Relaxed crystal structures

KBa2ReO6 (P21/c), relaxed in r2SCAN:
{"group": "P2_1/n", "cell": {"a": 6.04, "b": 6.266, "c": 8.618, "beta": 89.97}, "sites": [["Re", "2a", 0, 0, 0], ["K", "2d", 0, 0, 0.5], ["Ba", "4e", 0.5104, 0.9527, 0.247], ["O", "4e", 0.0847, 0.0369, 0.2081], ["O", "4e", 0.7464, 0.1669, 0.0363], ["O", "4e", 0.1608, 0.2469, 0.9459]]}

CsBa2ReO6 (P21/c), relaxed in r2SCAN:
{"group": "P2_1/n", "cell": {"a": 6.061, "b": 6.766, "c": 8.886, "beta": 91.23}, "sites": [["Re", "2a", 0, 0, 0], ["Cs", "2d", 0, 0, 0.5], ["Ba", "4e", 0.5105, 0.9666, 0.2311], ["O", "4e", 0.1157, 0.1144, 0.1783], ["O", "4e", 0.7352, 0.1418, 0.0198], ["O", "4e", 0.1236, 0.2075, 0.887]]}

CsBa2ReO6 (P21/c), relaxed in r2SCAN:
{"group": "P2_1/c", "cell": {"a": 10.833, "b": 6.544, "c": 10.589, "beta": 111.24}, "sites": [["Cs", "4e", 0.1958, 0.0405, 0.7378], ["Ba", "4e", 0.1619, 0.5638, 0.8862], ["Ba", "4e", 0.3845, 0.0421, 0.1266], ["Re", "2a", 0, 0, 0], ["Re", "2d", 0.5, 0, 0.5], ["O", "4e", -0.0047, 0.6185, 0.3365], ["O", "4e", 0.112, 0.21, 0.9813], ["O", "4e", 0.1537, 0.6545, 0.5942], ["O", "4e", 0.3644, 0.1341, 0.363], ["O", "4e", 0.4087, 0.7516, 0.9472], ["O", "4e", 0.4127, 0.0468, 0.6222]]}

CsBa2TcO6 (P21/c), relaxed in r2SCAN:
{"group": "P2_1/c", "cell": {"a": 10.807, "b": 6.534, "c": 10.523, "beta": 111.31}, "sites": [["Cs", "4e", 0.1931, 0.0418, 0.7359], ["Ba", "4e", 0.1639, 0.5665, 0.8856], ["Ba", "4e", 0.3857, 0.0441, 0.1264], ["Tc", "2a", 0, 0, 0], ["Tc", "2d", 0.5, 0, 0.5], ["O", "4e", -0.0047, 0.6193, 0.3359], ["O", "4e", 0.1113, 0.2109, 0.9802], ["O", "4e", 0.1551, 0.6529, 0.5953], ["O", "4e", 0.3649, 0.1364, 0.3632], ["O", "4e", 0.4083, 0.7518, 0.9446], ["O", "4e", 0.412, 0.0441, 0.6225]]}

TlBa2ReO6 (P21/c), relaxed in r2SCAN:
{"group": "P2_1/c", "cell": {"a": 10.766, "b": 6.322, "c": 10.445, "beta": 111.16}, "sites": [["Tl", "4e", 0.1928, 0.0604, 0.727], ["Ba", "4e", 0.1626, 0.5683, 0.8833], ["Ba", "4e", 0.3859, 0.0303, 0.1242], ["Re", "2a", 0, 0, 0], ["Re", "2d", 0.5, 0, 0.5], ["O", "4e", -0.001, 0.6147, 0.3337], ["O", "4e", 0.1246, 0.2091, 0.9962], ["O", "4e", 0.1464, 0.6748, 0.5966], ["O", "4e", 0.3697, 0.1571, 0.3642], ["O", "4e", 0.4063, 0.7527, 0.9301], ["O", "4e", 0.4058, 0.0327, 0.6192]]}

Ba2SnWO6 (P21/c), relaxed in r2SCAN:
{"group": "P2_1/c", "cell": {"a": 10.654, "b": 5.945, "c": 10.811, "beta": 108.62}, "sites": [["Sn", "4e", 0.2144, 0.0379, 0.6843], ["Ba", "4e", 0.1603, 0.555, 0.8573], ["Ba", "4e", 0.3977, -0.0082, 0.1252], ["W", "2a", 0, 0, 0], ["W", "2d", 0.5, 0, 0.5], ["O", "4e", 0.0178, 0.586, 0.3406], ["O", "4e", 0.1353, 0.2355, 0.0233], ["O", "4e", 0.1444, 0.7129, 0.5875], ["O", "4e", 0.3917, 0.1883, 0.3669], ["O", "4e", 0.4065, 0.7567, 0.91], ["O", "4e", 0.3765, 0.0179, 0.6054]]}

TlBa2ReO6 (I4/m), relaxed in r2SCAN:
{"group": "I4/m", "cell": {"a": 13.647, "c": 8.864}, "sites": [["Re", "2a", 0, 0, 0], ["Re", "8h", 0.412, 0.1945, 0], ["Tl", "2b", 0, 0, 0.5], ["Tl", "8h", 0.0965, 0.2711, 0], ["Ba", "4d", 0, 0.5, 0.25], ["Ba", "16i", 0.2153, 0.0994, 0.256], ["O", "4e", 0, 0, 0.2103], ["O", "8h", 0.1282, 0.0532, 0], ["O", "16i", 0.4112, 0.1902, 0.2134], ["O", "8h", 0.4915, 0.3065, 0], ["O", "8h", 0.3421, 0.0771, 0], ["O", "8h", 0.3009, 0.2731, 0], ["O", "8h", 0.5318, 0.1234, 0]]}

TlBa2ReO6 (R-3), relaxed in r2SCAN:
{"group": "R-3", "cell": {"a": 6.39, "c": 14.373}, "sites": [["Tl", "3a", 0, 0, 0], ["Ba", "6c", 0, 0, 0.2568], ["Re", "3b", 0, 0, 0.5], ["O", "18f", 0.0331, 0.2546, 0.576]]}

RbBa2ReO6 (P21/c), relaxed in r2SCAN:
{"group": "P2_1/c", "cell": {"a": 10.672, "b": 6.384, "c": 10.412, "beta": 110.12}, "sites": [["Rb", "4e", 0.1967, 0.046, 0.7387], ["Ba", "4e", 0.1612, 0.5605, 0.8859], ["Ba", "4e", 0.3857, 0.0327, 0.1267], ["Re", "2a", 0, 0, 0], ["Re", "2d", 0.5, 0, 0.5], ["O", "4e", -0.0014, 0.6207, 0.3346], ["O", "4e", 0.1259, 0.2001, 0.9899], ["O", "4e", 0.1451, 0.6746, 0.5969], ["O", "4e", 0.3708, 0.1569, 0.3677], ["O", "4e", 0.4027, 0.7499, 0.9313], ["O", "4e", 0.4067, 0.0356, 0.6219]]}

TlBa2ReO6 (C2/m), relaxed in r2SCAN:
{"group": "C2/m", "cell": {"a": 8.793, "b": 8.88, "c": 8.815, "beta": 97.73}, "sites": [["Tl", "4g", 0, 0.1865, 0], ["Ba", "4h", 0, 0.2345, 0.5], ["Ba", "4i", 0.2933, 0, 0.7895], ["Re", "4i", 0.2323, 0, 0.2857], ["O", "4i", 0.0047, 0, 0.2284], ["O", "4i", 0.1949, 0, 0.4905], ["O", "4i", 0.232, 0, 0.0736], ["O", "4i", 0.4414, 0, 0.3293], ["O", "8j", 0.2236, 0.2103, 0.2939]]}
